Relaxed surfaces of Ba2Ir3O8 (C2/m)

Miller indices refer to the conventional cell with roughly a = 12.1 Å, b = 6.5 Å, c = 5.5 Å, beta = 110.5°. A slab's termination, or an adsorbate's site, needn't be the most stable one. Unless it was free, the lattice is the bulk crystal's, which may come from another functional.

A (20-1) slab (8 Ba, 12 Ir and 32 O atoms), relaxed in r2SCAN with the first 31 atoms held:
52
Lattice="6.4352 0 0 3.0303 6.5324 0 0 0 34.7522" pbc="T T F"
O 6.031 5.642 12.574
Ba 6.175 2.988 12.702
O 1.572 1.196 12.83
O 2.778 5.367 12.814
O 4.34 1.24 12.942
Ir 4.405 5.996 13.833
Ir 7.67 6.036 13.819
O 4.705 4.259 14.711
O 6.267 0.133 14.839
O 7.472 4.303 14.823
Ba 2.869 2.511 14.951
O 6.043 6.39 15.079
Ir 6.033 4.606 16.163
O 6.022 2.822 17.248
Ba 6.166 0.169 17.376
O 2.768 2.547 17.488
O 4.594 4.909 17.504
O 7.361 4.953 17.616
Ir 4.395 3.176 18.507
Ir 7.661 3.216 18.494
O 4.696 1.439 19.385
O 1.027 1.483 19.497
O 2.853 3.845 19.513
Ba 5.89 6.224 19.625
O 6.034 3.57 19.753
Ir 6.023 1.786 20.837
O 6.013 0.003 21.922
Ba 2.751 3.881 22.05
O 4.584 2.089 22.178
O 5.789 6.26 22.162
O 7.351 2.133 22.29
O 2.776 1.889 8.084
O 5.994 1.863 8.062
Ba 6.012 5.912 8.188
O 4.183 4.268 8.501
Ir 4.431 2.472 9.087
Ir 1.151 2.198 9.23
O 6.14 3.21 10.045
O 1.624 0.531 10.116
O 4.411 0.694 10.065
Ba 2.713 5.314 10.354
O 2.846 2.682 10.468
Ir 2.994 0.898 11.487
Ir 1.23 0.388 23.173
Ir 4.365 0.351 23.178
O 7.675 5.125 24.02
O 4.072 5.144 24.096
O 2.838 0.945 24.219
O 6.023 0.661 24.408
Ba 5.881 3.234 24.414
Ir 2.613 5.272 25.414
O 2.551 4.591 26.975

A (100) slab (12 Ba, 18 Ir and 48 O atoms), relaxed in r2SCAN with the first 30 atoms held:
78
Lattice="6.4352 0 0 0.0186 10.9173 0 0 0 31.8271" pbc="T T F"
Ba 2.779 1.334 12.74
Ba 2.789 6.793 12.74
Ba 5.918 4.62 13.493
Ba 5.928 10.079 13.493
O 5.817 2.466 14.835
O 5.826 7.925 14.835
O 1.309 0.27 14.866
O 2.636 2.814 14.947
O 1.319 5.729 14.866
O 2.645 8.273 14.947
O 4.076 0.197 14.962
O 4.086 5.656 14.962
Ir 1.009 1.919 15.9
Ir 4.274 1.951 15.927
Ir 2.646 4.664 15.914
Ir 1.018 7.377 15.9
Ir 4.284 7.41 15.927
Ir 2.656 10.123 15.914
O 2.648 1.056 16.881
O 1.207 3.673 16.866
O 2.657 6.514 16.881
O 1.216 9.131 16.866
O 5.902 1.403 16.992
O 3.974 3.6 16.961
O 5.911 6.862 16.992
O 3.983 9.058 16.961
Ba 5.81 4.708 18.334
Ba 5.819 10.167 18.334
Ba 2.504 2.536 19.087
Ba 2.513 7.994 19.087
Ba 2.886 1.259 8.233
Ba 2.895 6.718 8.233
O 2.818 4.487 9.18
O 2.827 9.945 9.18
O 4.763 2.327 9.272
O 4.773 7.786 9.272
O 1.08 2.252 9.42
O 6.079 4.886 9.355
O 1.089 7.711 9.42
O 6.088 10.345 9.355
Ir 6.069 1.262 10.328
Ir 1.265 4.012 10.326
Ir 4.466 3.974 10.278
Ir 6.079 6.721 10.328
Ir 4.475 9.432 10.278
Ir 1.274 9.471 10.326
O 4.589 0.288 11.231
O 4.598 5.747 11.231
O 6.083 3.143 11.289
O 6.093 8.601 11.289
O 0.967 0.199 11.365
O 2.917 3.451 11.37
O 0.976 5.657 11.364
O 2.927 8.909 11.37
O 2.366 0.419 20.457
O 5.635 0.727 20.538
O 4.317 3.671 20.463
O 2.375 5.878 20.457
O 5.645 6.186 20.538
O 4.326 9.13 20.463
O 0.695 3.581 20.596
O 0.704 9.04 20.596
Ir 5.649 2.608 21.5
Ir 4.028 5.316 21.501
Ir 0.827 5.355 21.549
Ir 5.659 8.066 21.499
Ir 0.836 10.814 21.549
Ir 4.037 10.775 21.501
O 4.203 1.618 22.407
O 4.213 7.077 22.407
O 5.649 4.442 22.472
O 5.659 9.9 22.472
O 0.52 1.543 22.555
O 2.475 4.842 22.647
O 0.529 7.002 22.555
O 2.484 10.3 22.647
Ba 2.397 2.61 23.594
Ba 2.407 8.069 23.594
